Relaxed structures from a DFT study of interstitial C near the interface of SiO2 on the polar faces of 4H-SiC

They can include metastable forms and reference structures, such as a clean host or a free molecule. Learned potentials proposed many of the starting structures, and made any amorphous part.

A periodic cell (C92H8O63Si120, charge -1, net moment 1 μB), relaxed in HSE06:
283
Lattice="11.0972 0 0 -0.4268 11.089 0 -0.8096 0.6209 25.9901" pbc="T T T"
C 4.051 4.648 0.501
C 3.159 7.641 0.626
C 7.959 1.062 0.742
C 4.928 1.649 0.662
C 0.964 5.315 0.731
C 6.149 6.878 0.704
C 8.268 9.045 0.715
C 10.846 0.129 0.784
C 1.881 2.399 0.772
C 10.008 3.068 0.804
C 7.028 3.908 0.783
C 9.181 6.085 0.811
C 0.178 8.307 0.812
C 5.299 9.835 0.792
C 2.312 10.579 0.772
Si 3.622 2.915 1.245
Si 2.747 5.868 1.176
Si 5.729 5.145 1.296
Si 4.869 8.103 1.336
Si 7.029 10.343 1.282
Si 1.455 0.68 1.396
Si 6.593 2.194 1.36
Si 0.603 3.596 1.399
Si 8.733 4.338 1.4
Si -0.229 6.602 1.444
Si 7.848 7.336 1.357
Si 1.891 8.836 1.352
Si 9.977 9.515 1.391
Si 4.029 11.06 1.375
Si 9.629 1.382 1.512
C 2.753 5.864 3.124
C 6.596 2.174 3.241
C 3.622 2.921 3.166
C 5.728 5.133 3.194
C 7.877 7.339 3.235
C 4.879 8.093 3.216
C 1.908 8.826 3.235
C 7.036 10.335 3.195
C 4.037 11.058 3.248
C 1.471 0.69 3.268
C 9.604 1.41 3.34
C 0.621 3.631 3.269
C 8.737 4.38 3.267
C -0.218 6.593 3.292
C 10.002 9.541 3.265
Si 5.312 3.41 3.847
Si 2.344 4.149 3.827
Si 4.451 6.362 3.826
Si 6.594 8.593 3.838
Si 6.175 0.452 3.867
Si 3.188 1.202 3.863
Si 0.214 1.919 3.929
Si 8.302 2.656 3.896
Si 10.448 4.867 3.898
Si 7.439 5.616 3.859
Si 1.501 7.093 3.855
Si 9.585 7.825 3.893
Si 3.61 9.328 3.87
Si 0.623 10.047 3.886
Si 8.729 10.772 3.905
C 5.322 3.408 5.74
C 2.352 4.154 5.73
C 7.45 5.622 5.744
C 4.462 6.368 5.725
C 1.504 7.099 5.743
C 6.599 8.592 5.731
C 6.181 0.445 5.751
C 3.194 1.202 5.758
C 0.211 1.926 5.795
C 8.308 2.66 5.768
C 10.452 4.876 5.769
C 9.595 7.833 5.768
C 3.618 9.33 5.756
C 0.632 10.056 5.772
C 8.734 10.781 5.777
Si 1.492 0.697 6.405
Si 9.59 1.424 6.388
Si 6.598 2.167 6.377
Si 3.622 2.924 6.389
Si 0.651 3.658 6.387
Si 8.738 4.389 6.377
Si 5.738 5.138 6.364
Si 2.772 5.871 6.388
Si -0.204 6.604 6.374
Si 7.875 7.354 6.364
Si 4.895 8.092 6.372
Si 1.919 8.824 6.391
Si 10.021 9.559 6.4
Si 7.026 10.305 6.396
Si 4.048 11.054 6.389
C 8.749 4.391 8.247
C 5.741 5.143 8.24
C -0.192 6.613 8.24
C 7.88 7.364 8.23
C 1.494 0.705 8.283
C 9.594 1.425 8.253
C 6.602 2.163 8.25
C 3.628 2.925 8.278
C 0.662 3.664 8.258
C 2.774 5.873 8.277
C 4.902 8.093 8.258
C 1.924 8.827 8.27
C 10.028 9.569 8.273
C 7.032 10.313 8.277
C 4.053 11.056 8.275
Si 7.011 3.895 8.841
Si 9.186 6.15 8.83
Si 7.893 0.953 8.914
Si 4.903 1.695 8.924
Si 1.927 2.437 8.926
Si 10.059 3.14 8.855
Si 4.049 4.648 8.931
Si 1.071 5.382 8.928
Si 6.185 6.861 8.887
Si 3.204 7.594 8.921
Si 0.214 8.332 8.899
Si 8.315 9.078 8.9
Si 5.327 9.815 8.912
Si 2.347 10.556 8.906
Si -0.647 11.3 8.907
C 10.077 3.13 10.709
C 7.011 3.892 10.688
C 9.198 6.161 10.667
C 7.904 0.96 10.816
C 4.911 1.708 10.827
C 1.931 2.45 10.822
C 4.056 4.658 10.835
C 1.076 5.381 10.83
C 6.196 6.861 10.772
C 3.213 7.598 10.817
C 0.211 8.333 10.77
C 8.318 9.081 10.784
C 5.333 9.817 10.804
C 2.349 10.562 10.779
C -0.646 11.312 10.79
Si 8.764 4.402 11.098
Si 1.497 0.714 11.398
Si 6.635 2.206 11.443
Si 5.794 5.134 11.407
Si -0.218 6.611 11.445
Si 7.915 7.331 11.385
Si 4.929 8.081 11.446
Si 1.905 8.825 11.409
Si 10.038 9.576 11.389
Si 7.045 10.314 11.426
Si 4.052 11.062 11.417
Si 9.614 1.463 11.458
Si 3.627 2.943 11.493
Si 0.628 3.662 11.471
Si 2.774 5.89 11.51
C 8.787 4.39 12.818
C 1.502 0.722 13.25
C 1.911 8.854 13.247
C 10.043 9.598 13.25
C 5.852 5.126 13.29
C -0.213 6.606 13.311
C 7.933 7.311 13.271
C 7.05 10.316 13.308
C 4.074 11.082 13.296
C 9.614 1.488 13.434
C 6.665 2.221 13.371
C 3.617 2.953 13.439
C 0.594 3.662 13.419
C 2.824 5.888 13.414
C 4.953 8.082 13.368
Si 10.251 4.883 13.844
Si 7.676 5.481 13.791
Si 9.653 7.838 13.83
Si 3.62 9.345 13.828
Si 0.657 10.076 13.843
Si 6.204 0.473 13.931
Si 3.19 1.187 13.931
Si 8.402 2.934 13.869
Si 6.687 8.558 13.929
Si 8.759 10.803 13.922
Si 0.259 1.905 14.007
Si 5.381 3.446 13.952
Si 2.282 4.218 14.049
Si 4.567 6.331 13.976
Si 1.656 7.191 14.26
C 8.759 4.456 15.129
H 0.968 6.532 15.421
O 6.045 0.424 15.544
O 9.553 7.974 15.463
O 3.439 9.274 15.464
O 0.682 10.212 15.49
O 2.981 1.036 15.561
O 5.527 3.593 15.59
O 4.805 6.106 15.608
O 6.991 8.579 15.562
O 8.738 10.526 15.553
O 0.464 1.639 15.668
O 2.075 4.311 15.69
C 2.724 8.105 15.668
Si 8.485 9.009 16.101
Si 1.578 0.508 16.201
H 8.734 4.491 16.213
Si 5.158 4.838 16.555
Si 6.13 0.624 17.128
H 10.405 1.723 17.089
Si 2.333 4.782 17.213
O 7.417 1.571 17.373
O 3.886 4.407 17.466
Si 2.721 7.811 17.454
O 4.844 1.424 17.727
O 6.235 5.178 17.71
O 2.142 6.313 17.661
O 8.698 8.917 17.678
O 5.807 10.239 17.813
O 1.31 11.345 17.795
O 10.01 1.498 17.942
O 4.266 7.983 17.973
O 1.451 3.968 18.296
Si 8.579 2.065 18.371
O 8.645 3.698 18.449
O 1.802 8.813 18.354
Si 5.411 8.894 18.639
O 8.909 6.429 18.715
Si 8.319 7.937 18.898
O 6.701 7.958 18.946
Si 1.414 10.234 19.002
Si 4.6 2.07 19.192
Si 5.872 4.911 19.3
Si 8.685 4.986 19.438
O 3.053 2.365 19.535
O 5.502 3.352 19.489
O -0.024 10.162 19.729
O 8.188 1.411 19.797
Si 1.857 3.405 19.757
H 4.825 5.787 19.816
O 4.857 9.366 20.079
O 5.106 0.946 20.222
O 7.239 5.119 20.154
O 8.969 8.591 20.221
O 2.519 10.572 20.171
O 0.529 2.727 20.384
O 9.842 4.717 20.534
Si 4.068 10.623 20.681
Si 10.001 9.677 20.825
O 2.333 4.543 20.852
Si 8.608 1.129 21.315
Si -0.549 3.494 21.332
O 9.144 10.92 21.406
O 9.439 2.436 21.808
O 1.043 6.651 21.75
O -0.287 8.961 22.036
O 7.269 0.922 22.213
Si 1.606 5.184 22.157
O 4.469 10.617 22.255
O 0.343 4.196 22.513
Si 0.191 7.607 22.74
Si 5.567 11.491 23.075
O 9.971 6.77 23.214
O 2.515 5.435 23.482
O 5.171 1.536 23.847
O 1.156 7.923 24.011
O 8.813 4.473 24.135
O 4.154 3.707 24.252
O 5.047 6.019 24.305
O 3.927 8.215 24.281
O 6.672 8.255 24.302
O 2.36 10.138 24.349
O 6.142 10.651 24.319
O 2.597 1.616 24.396
O 9.762 2.052 24.36
O 8.693 10.401 24.366
O -0.015 11.257 24.356
Si 9.587 5.88 24.494
Si 3.665 5.175 24.598
Si 4.063 2.212 24.772
Si 5.304 7.533 24.829
Si 2.427 8.581 24.765
Si 7.303 9.685 24.855
Si 1.483 11.344 24.924
Si 9.622 11.644 24.916
Si 8.787 3.136 25.076
O -0.1 5.68 25.31
O 7.437 2.159 25.355
O 8.559 6.782 25.37
H 0.989 3.029 25.669
H 6.249 4.514 25.679
H -0.652 8.884 25.708
H 4.459 10.47 25.69

A periodic cell (C92H8O63Si120, charge -2), relaxed in HSE06:
283
Lattice="11.0972 0 0 -0.4268 11.089 0 -0.8096 0.6209 25.9901" pbc="T T T"
C 4.06 4.64 0.504
C 4.94 1.639 0.647
C 3.167 7.633 0.629
C 7.968 1.056 0.736
C 0.97 5.309 0.726
C 6.156 6.87 0.702
C 8.276 9.037 0.709
C 10.854 0.121 0.776
C 1.89 2.39 0.766
C 10.017 3.062 0.798
C 7.036 3.9 0.78
C 9.186 6.077 0.813
C 0.186 8.299 0.809
C 5.307 9.825 0.787
C 2.32 10.571 0.768
Si 3.633 2.904 1.24
Si 2.754 5.86 1.177
Si 5.738 5.137 1.297
Si 4.877 8.094 1.337
Si 7.037 10.335 1.278
Si 1.463 0.672 1.392
Si 6.601 2.185 1.357
Si 0.611 3.589 1.394
Si 8.741 4.33 1.4
Si -0.223 6.594 1.444
Si 7.855 7.33 1.357
Si 1.898 8.828 1.353
Si 9.985 9.508 1.387
Si 4.039 11.052 1.369
Si 9.637 1.374 1.506
C 2.759 5.853 3.122
C 6.603 2.163 3.236
C 3.63 2.909 3.16
C 5.735 5.122 3.191
C 7.883 7.329 3.233
C 4.885 8.082 3.214
C 1.914 8.815 3.232
C 7.043 10.323 3.19
C 4.044 11.047 3.241
C 1.477 0.679 3.263
C 9.611 1.398 3.333
C 0.628 3.62 3.264
C 8.744 4.368 3.264
C -0.212 6.582 3.29
C 10.008 9.53 3.26
Si 5.319 3.399 3.847
Si 2.352 4.137 3.826
Si 4.457 6.351 3.828
Si 6.6 8.582 3.839
Si 6.181 0.44 3.865
Si 3.196 1.19 3.862
Si 0.22 1.907 3.926
Si 8.308 2.644 3.894
Si 10.455 4.855 3.898
Si 7.445 5.605 3.859
Si 1.507 7.082 3.856
Si 9.591 7.814 3.895
Si 3.617 9.317 3.87
Si 0.629 10.036 3.886
Si 8.736 10.76 3.904
C 6.186 0.43 5.746
C 5.327 3.395 5.737
C 2.358 4.14 5.727
C 7.455 5.607 5.74
C 4.467 6.355 5.722
C 1.51 7.084 5.741
C 6.604 8.577 5.729
C 3.2 1.187 5.752
C 0.216 1.911 5.788
C 8.313 2.644 5.763
C 10.458 4.862 5.767
C 9.599 7.818 5.767
C 3.624 9.315 5.753
C 0.639 10.041 5.768
C 8.741 10.766 5.773
Si 1.498 0.683 6.404
Si 9.595 1.408 6.388
Si 6.603 2.152 6.378
Si 3.628 2.908 6.39
Si 0.657 3.643 6.386
Si 8.743 4.373 6.377
Si 5.744 5.125 6.367
Si 2.779 5.858 6.392
Si -0.198 6.591 6.378
Si 7.878 7.339 6.367
Si 4.899 8.077 6.378
Si 1.925 8.808 6.394
Si 10.03 9.543 6.404
Si 7.032 10.289 6.397
Si 4.053 11.039 6.394
C 9.598 1.406 8.247
C 6.604 2.145 8.243
C 8.752 4.373 8.24
C 5.745 5.13 8.239
C -0.187 6.598 8.242
C 7.88 7.345 8.228
C 1.498 0.688 8.276
C 3.632 2.907 8.272
C 0.667 3.645 8.252
C 2.781 5.86 8.279
C 4.905 8.075 8.258
C 1.931 8.807 8.267
C 10.039 9.549 8.272
C 7.037 10.293 8.271
C 4.055 11.036 8.273
Si 7.012 3.876 8.84
Si 9.186 6.132 8.827
Si 7.895 0.932 8.913
Si 4.905 1.674 8.931
Si 1.933 2.416 8.928
Si 10.062 3.12 8.851
Si 4.055 4.627 8.932
Si 1.078 5.362 8.923
Si 6.183 6.848 8.906
Si 3.211 7.584 8.939
Si 0.228 8.318 8.915
Si 8.324 9.058 8.899
Si 5.331 9.793 8.923
Si 2.346 10.534 8.91
Si -0.641 11.281 8.91
C 10.079 3.108 10.7
C 7.009 3.871 10.679
C 9.194 6.138 10.661
C 7.904 0.936 10.803
C 4.908 1.679 10.822
C 1.935 2.425 10.82
C 4.063 4.632 10.828
C 1.082 5.357 10.819
C 6.188 6.85 10.794
C 3.22 7.587 10.835
C 0.235 8.313 10.792
C 8.333 9.053 10.77
C 5.337 9.792 10.799
C 2.337 10.537 10.767
C -0.642 11.291 10.787
Si 8.76 4.374 11.09
Si 1.504 0.687 11.413
Si 6.631 2.179 11.442
Si 5.797 5.114 11.416
Si -0.223 6.583 11.406
Si 7.913 7.316 11.391
Si 10.046 9.555 11.396
Si 7.05 10.282 11.421
Si 4.035 11.016 11.436
Si 9.609 1.437 11.45
Si 3.635 2.915 11.503
Si 0.633 3.635 11.46
Si 2.791 5.867 11.487
Si 4.921 8.088 11.516
Si 1.941 8.829 11.476
C 8.778 4.362 12.808
C 4.032 11.009 13.239
C 1.515 0.698 13.259
C 6.672 2.207 13.349
C 5.845 5.093 13.296
C -0.236 6.554 13.283
C 7.945 7.283 13.275
C 1.944 8.839 13.344
C 10.054 9.577 13.253
C 7.066 10.277 13.27
C 9.611 1.464 13.409
C 3.618 2.94 13.447
C 0.594 3.636 13.401
C 2.811 5.876 13.387
C 4.959 8.067 13.443
Si 10.235 4.821 13.831
Si 7.67 5.454 13.788
Si 9.642 7.829 13.832
Si 6.159 0.453 13.898
Si 8.39 2.896 13.851
Si 6.694 8.55 13.947
Si 0.67 10.058 13.875
Si 8.744 10.78 13.906
Si 3.252 1.145 13.952
Si 0.254 1.876 13.98
Si 5.386 3.397 13.969
Si 2.282 4.199 14.037
Si 4.579 6.321 13.977
Si 1.478 7.12 13.968
Si 3.706 9.312 14.29
C 8.762 4.421 15.118
H 1.118 6.974 15.378
O 9.59 7.958 15.465
O 0.691 10.225 15.523
O 8.777 10.515 15.539
O 2.919 1.093 15.571
O 0.397 1.652 15.649
O 5.562 3.59 15.6
O 4.787 6.081 15.608
O 3.059 8.27 15.558
O 7.045 8.545 15.574
O 4.459 10.102 15.601
C 5.25 11.295 15.555
O 2.012 4.421 15.664
Si 8.521 9.009 16.101
Si 1.531 0.558 16.198
H 8.747 4.457 16.203
Si 5.165 4.821 16.555
H 10.311 1.694 17.035
Si 2.373 4.972 17.146
Si 2.992 8.049 17.142
Si 6.091 0.706 17.175
O 7.349 1.753 17.311
O 3.864 4.421 17.437
O 2.352 6.561 17.358
O 6.216 5.169 17.733
O 8.744 8.929 17.681
O 4.457 8.139 17.828
O 1.227 11.47 17.806
O 4.839 1.48 17.922
O 9.94 1.534 17.914
O 2.019 9.021 18.031
O 5.988 10.43 18.067
Si 8.52 2.132 18.338
O 1.46 4.323 18.322
O 8.649 3.756 18.502
O 8.904 6.459 18.712
Si 5.5 9.025 18.669
Si 8.344 7.974 18.909
Si 1.472 10.269 18.891
O 6.739 8.032 19.024
Si 4.527 2.166 19.321
Si 5.82 4.996 19.326
O 2.953 2.48 19.502
Si 8.641 5.048 19.472
O 5.387 3.477 19.645
O 0.056 10.004 19.634
Si 1.822 3.583 19.715
O 8.13 1.463 19.769
H 4.797 5.94 19.77
O 4.807 9.406 20.084
O 2.503 10.588 20.135
O 7.191 5.206 20.171
O 9.014 8.586 20.242
O 0.465 2.906 20.285
O 4.957 1.078 20.437
O 9.752 4.819 20.626
Si 4.032 10.659 20.71
Si 10.064 9.684 20.772
O 2.339 4.622 20.887
Si 8.624 1.142 21.255
Si -0.591 3.569 21.321
O 9.229 10.977 21.28
O 9.442 2.453 21.775
O 1.03 6.691 21.778
O -0.269 9.017 22.049
O 7.312 0.863 22.19
Si 1.59 5.224 22.186
O 4.479 10.566 22.283
O 0.328 4.225 22.518
Si 0.177 7.653 22.753
Si 5.584 11.479 23.052
O 9.956 6.813 23.227
O 2.496 5.459 23.517
O 5.197 1.547 23.813
O 1.135 7.946 24.036
O 8.823 4.475 24.13
O 4.143 3.706 24.24
O 9.767 2.048 24.349
O 5.053 6.01 24.307
O 3.923 8.196 24.283
O 6.667 8.261 24.295
O 6.156 10.668 24.324
O 2.616 1.604 24.385
O 2.377 10.134 24.353
O 8.705 10.393 24.356
O -0.003 11.258 24.352
Si 9.587 5.889 24.489
Si 3.666 5.174 24.604
Si 4.083 2.205 24.75
Si 5.307 7.527 24.827
Si 2.429 8.578 24.772
Si 7.308 9.687 24.848
Si 1.495 11.339 24.92
Si 9.63 11.64 24.907
Si 8.796 3.134 25.068
O 7.444 2.16 25.349
O -0.101 5.683 25.305
O 8.549 6.774 25.371
H 0.998 3.019 25.663
H 6.257 4.508 25.677
H -0.642 8.875 25.706
H 4.469 10.458 25.686

A periodic cell (C92H8O63Si120, charge -2), relaxed in HSE06:
283
Lattice="11.0972 0 0 -0.4268 11.089 0 -0.8096 0.6209 25.9901" pbc="T T T"
C 4.051 4.65 0.5
C 3.154 7.647 0.626
C 7.954 1.07 0.743
C 4.932 1.647 0.65
C 0.96 5.322 0.731
C 6.144 6.885 0.706
C 8.264 9.054 0.715
C 10.841 0.137 0.784
C 1.877 2.406 0.769
C 10.002 3.077 0.803
C 7.024 3.916 0.786
C 9.177 6.094 0.81
C 0.173 8.316 0.811
C 5.293 9.84 0.792
C 2.308 10.587 0.77
Si 3.622 2.917 1.24
Si 2.743 5.873 1.177
Si 5.726 5.152 1.301
Si 4.864 8.109 1.339
Si 7.023 10.351 1.285
Si 1.451 0.688 1.397
Si 6.589 2.201 1.364
Si 0.598 3.604 1.4
Si 8.728 4.348 1.403
Si -0.234 6.61 1.446
Si 7.844 7.345 1.359
Si 1.886 8.844 1.353
Si 9.972 9.524 1.394
Si 4.026 11.067 1.376
Si 9.623 1.391 1.514
C 2.746 5.874 3.123
C 6.588 2.186 3.241
C 3.616 2.93 3.161
C 5.72 5.144 3.195
C 7.869 7.35 3.235
C 4.87 8.103 3.216
C 1.9 8.837 3.234
C 7.028 10.346 3.195
C 4.029 11.069 3.247
C 1.463 0.701 3.267
C 9.596 1.421 3.339
C 0.613 3.641 3.268
C 8.73 4.392 3.267
C -0.226 6.604 3.292
C 9.994 9.553 3.266
Si 2.337 4.159 3.829
Si 4.442 6.374 3.832
Si 6.585 8.605 3.843
Si 6.166 0.464 3.871
Si 3.181 1.214 3.867
Si 0.206 1.93 3.933
Si 8.293 2.669 3.9
Si 5.304 3.422 3.852
Si 10.44 4.878 3.903
Si 7.431 5.628 3.864
Si 1.494 7.104 3.859
Si 9.576 7.836 3.898
Si 3.602 9.34 3.874
Si 0.615 10.059 3.89
Si 8.721 10.784 3.909
C 5.31 3.423 5.741
C 2.341 4.168 5.73
C 7.438 5.636 5.745
C 4.45 6.383 5.726
C 1.493 7.113 5.744
C 6.587 8.607 5.732
C 6.17 0.461 5.751
C 3.183 1.217 5.758
C 0.199 1.941 5.795
C 8.296 2.675 5.768
C 10.44 4.89 5.77
C 9.583 7.847 5.769
C 3.607 9.345 5.756
C 0.621 10.07 5.773
C 8.723 10.797 5.778
Si 1.481 0.713 6.411
Si 9.578 1.44 6.395
Si 6.587 2.184 6.386
Si 3.61 2.94 6.397
Si 0.639 3.674 6.394
Si 8.725 4.404 6.386
Si 5.726 5.153 6.373
Si 2.761 5.886 6.397
Si -0.215 6.619 6.382
Si 7.862 7.369 6.372
Si 4.883 8.107 6.382
Si 1.908 8.838 6.398
Si 10.01 9.574 6.406
Si 7.014 10.321 6.402
Si 4.037 11.07 6.396
C 8.732 4.409 8.249
C 5.725 5.162 8.242
C -0.207 6.63 8.242
C 7.863 7.382 8.232
C 1.48 0.724 8.283
C 9.579 1.445 8.254
C 6.588 2.184 8.253
C 3.613 2.946 8.28
C 0.646 3.683 8.26
C 2.76 5.891 8.281
C 4.888 8.11 8.262
C 1.911 8.845 8.272
C 10.013 9.587 8.273
C 7.017 10.332 8.277
C 4.038 11.075 8.274
Si 9.169 6.169 8.837
Si -0.235 0.231 8.913
Si 7.878 0.973 8.921
Si 4.888 1.716 8.931
Si 1.912 2.457 8.934
Si 10.042 3.161 8.865
Si 6.992 3.918 8.859
Si 4.037 4.669 8.949
Si 1.058 5.401 8.94
Si 6.168 6.877 8.904
Si 3.19 7.611 8.937
Si 0.199 8.351 8.905
Si 8.299 9.097 8.907
Si 5.312 9.833 8.922
Si 2.333 10.575 8.913
C 10.056 3.154 10.716
C 6.984 3.923 10.7
C 9.176 6.184 10.668
C 7.886 0.983 10.816
C 4.894 1.732 10.823
C 1.912 2.473 10.824
C 4.04 4.682 10.842
C 1.06 5.403 10.834
C 6.176 6.88 10.78
C 3.196 7.617 10.825
C 0.193 8.355 10.768
C 8.299 9.103 10.784
C 5.315 9.838 10.805
C 2.332 10.584 10.779
C -0.664 11.335 10.791
Si 8.737 4.426 11.111
Si 1.481 0.736 11.403
Si 6.617 2.235 11.449
Si -0.24 6.632 11.444
Si 7.889 7.352 11.395
Si 1.888 8.845 11.419
Si 10.018 9.598 11.392
Si 7.024 10.337 11.432
Si 4.036 11.088 11.419
Si 9.594 1.486 11.466
Si 3.612 2.97 11.5
Si 0.608 3.687 11.485
Si 5.761 5.17 11.483
Si 2.765 5.907 11.538
Si 4.913 8.095 11.474
C 8.759 4.424 12.829
C 1.884 8.882 13.248
C 10.021 9.624 13.248
C 1.482 0.748 13.252
C 5.793 5.187 13.348
C -0.249 6.633 13.3
C 7.905 7.34 13.273
C 7.034 10.347 13.309
C 4.052 11.129 13.29
C 9.593 1.513 13.439
C 6.643 2.246 13.363
C 3.596 2.982 13.43
C 0.568 3.685 13.434
C 2.758 5.899 13.418
C 4.936 8.149 13.356
Si 7.608 5.505 13.8
Si 9.62 7.861 13.817
Si 3.604 9.396 13.835
Si 0.641 10.095 13.835
Si 6.184 0.504 13.927
Si 3.177 1.224 13.922
Si 8.372 2.965 13.871
Si 5.363 3.5 13.948
Si 10.218 4.912 13.856
Si 6.656 8.587 13.927
Si 8.739 10.828 13.923
Si 0.239 1.927 14.011
Si 2.269 4.239 14.045
Si 1.594 7.189 14.238
Si 4.32 6.597 14.307
C 8.729 4.481 15.134
H 0.891 6.543 15.416
C 3.053 7.805 15.448
O 3.503 9.243 15.44
O 6.042 0.429 15.545
O 9.545 7.99 15.45
O 0.68 10.214 15.483
O 2.98 1.056 15.553
O 5.527 3.476 15.598
O 6.983 8.606 15.563
O 8.731 10.544 15.557
O 0.457 1.639 15.671
O 2.126 4.29 15.698
O 5.007 6.014 15.736
Si 8.48 9.022 16.092
Si 1.584 0.509 16.184
H 8.711 4.508 16.22
Si 5.234 4.7 16.606
Si 6.155 0.62 17.123
H 10.429 1.651 17.084
Si 2.401 4.737 17.221
Si 2.872 7.735 17.242
O 7.443 1.573 17.356
O 3.934 4.296 17.507
O 2.255 6.279 17.635
O 8.732 8.899 17.667
O 4.884 1.417 17.762
O 6.316 4.975 17.779
O 5.864 10.24 17.821
O 1.325 11.347 17.779
O 10.033 1.428 17.94
O 4.343 7.97 17.932
O 1.901 8.808 18.046
O 1.488 3.954 18.311
Si 8.613 2.024 18.359
O 8.722 3.65 18.469
Si 5.476 8.864 18.605
O 8.944 6.378 18.706
O 6.752 7.908 18.909
Si 8.364 7.894 18.868
Si 1.486 10.125 18.865
Si 4.609 2.024 19.233
Si 5.918 4.824 19.362
Si 8.729 4.943 19.445
O 3.055 2.301 19.561
O 5.493 3.293 19.637
O 0.063 9.988 19.635
O 8.193 1.368 19.78
Si 1.876 3.363 19.76
H 4.896 5.757 19.83
O 4.96 9.304 20.076
O 2.58 10.411 20.071
O 5.101 0.876 20.244
O 7.297 5.051 20.195
O 9.01 8.531 20.205
O 0.543 2.686 20.385
O 9.883 4.691 20.552
Si 4.102 10.524 20.651
Si 10.07 9.617 20.757
O 2.349 4.491 20.871
Si 8.642 1.065 21.283
Si -0.533 3.447 21.334
O 9.229 10.888 21.318
O 9.451 2.382 21.796
O 1.052 6.601 21.759
O -0.242 8.935 22.009
O 7.306 0.822 22.189
Si 1.613 5.134 22.166
O 4.479 10.535 22.242
O 0.356 4.141 22.528
Si 0.21 7.582 22.729
Si 5.568 11.446 23.04
O 9.976 6.77 23.211
O 2.517 5.394 23.493
O 5.162 1.513 23.782
O 1.17 7.904 24.004
O 8.804 4.482 24.135
O 4.204 3.704 24.261
O 5.045 6.028 24.304
O 3.927 8.226 24.285
O 6.67 8.261 24.304
O 2.342 10.138 24.345
O 6.131 10.656 24.326
O 2.608 1.619 24.389
O 9.747 2.062 24.363
O 8.688 10.411 24.363
O -0.019 11.279 24.354
Si 9.584 5.886 24.493
Si 3.678 5.163 24.603
Si 4.087 2.199 24.75
Si 5.301 7.54 24.832
Si 2.424 8.583 24.765
Si 7.298 9.694 24.857
Si 1.481 11.354 24.922
Si 9.616 11.655 24.917
Si 8.775 3.146 25.077
O -0.105 5.684 25.311
O 7.418 2.175 25.354
O 8.557 6.791 25.368
H 0.982 3.036 25.666
H 6.245 4.523 25.682
H -0.659 8.894 25.707
H 4.454 10.475 25.691
